Trigonal Ni2PdPt3Sb6 from first principles

This crystal was modelled from NiPtBi2 (P-3m1; itself a constructed crystal) by replacing Bi by Sb, then replacing 33.3% of the Ni by Pd in an ordered pattern.

Structure relaxed by r2SCAN in our DFT code. Relaxed separately: the hybrid HSE06 (our DFT code) and PBEsol (our DFT code).

Computing times, on virtual CPUs of a shared AMD EPYC server
Method | k-points | One run
r2SCAN (our DFT code) | 6×6×6 | 2.3 min on 1 CPU
r2SCAN (VASP) | 6×6×6 | not given
PBEsol (our DFT code) | 6×6×6 | 77 s on 1 CPU
r2SCAN+rVV10 (our DFT code) | 6×6×6 | 70 s on 1 CPU
OFR2 (VASP) | 6×6×6 | not given
HISS (our DFT code) | 6×6×6 | 57 s on 12 CPUs
HSE06 (our DFT code) | 6×6×6 | 53 s on 12 CPUs
PBEsol+DMFT (w2dynamics) | 6×6×6 | not given
One run is the wall time to compute the 12-atom cell from scratch, at fixed geometry with those k-points, plus any analysis of its bands, orbitals and charges, which differs between methods. DMFT's k-points and times are for primitive cells, which can have fewer atoms, and one run covers its bands and all the iterations of its loop.

The properties listed below are for a state with no moment on Ni. HSE06 tends to make a metal's bands too wide and its moments too large, so a GGA is often nearer to measurement. The density of states is a broadened average over interpolated bands, and can be 20% or more from the value at the Fermi level itself.

The crystal is trigonal (R-3). Its primitive cell in fractional coordinates:
a, b, c = 6.772, 6.772, 6.772 Å; α, β, γ = 63.28°, 63.28°, 63.28°
Pd 0 0 0
Ni 0.3345 0.3345 0.3345
Ni 0.6655 0.6655 0.6655
Pt 0.1698 0.1698 0.1698
Pt 0.5 0.5 0.5
Pt 0.8302 0.8302 0.8302
Sb 0.0798 0.4201 0.7393
Sb 0.4201 0.7393 0.0798
Sb 0.7393 0.0798 0.4201
Sb 0.5799 0.2607 0.9202
Sb 0.9202 0.5799 0.2607
Sb 0.2607 0.9202 0.5799

Formation energy (eV/atom): r2SCAN gives −0.372, HSE06 gives −0.483, PBEsol gives −0.384
Volume per atom (Å³): r2SCAN gives 19.63, HSE06 gives 19.32, PBEsol gives 19.30
Bulk modulus (GPa): PBEsol gives 132
Density of states within 0.4 eV of E_F (states/eV per atom): r2SCAN gives 0.50, HSE06 gives 0.37, PBEsol gives 0.52
Shear modulus (GPa): PBEsol gives 37
Debye temperature from elasticity (K): PBEsol gives 230

It has no band gap in r2SCAN. It has none in HISS or HSE06 either. Dynamical mean-field theory (PBEsol+DMFT in w2dynamics; U = 8.5 eV and J = 0.93 eV on Ni d; U = 5.1 eV and J = 0.7 eV on Pd d; a static U of 2 eV on Sb p) describes the paramagnet at 600 K. Such results depend on U and J, and some true Mott insulators stay metals. The paramagnet is a Fermi liquid. It has a mass enhancement of 1.1 and no large unscreened d moment.

At 0 K, r2SCAN finds no imaginary vibration at the zone centre. Its r2SCAN energy of mixing from NiPtSb2 and PdPtSb2 in the P-3m1 structure is +12 meV/atom.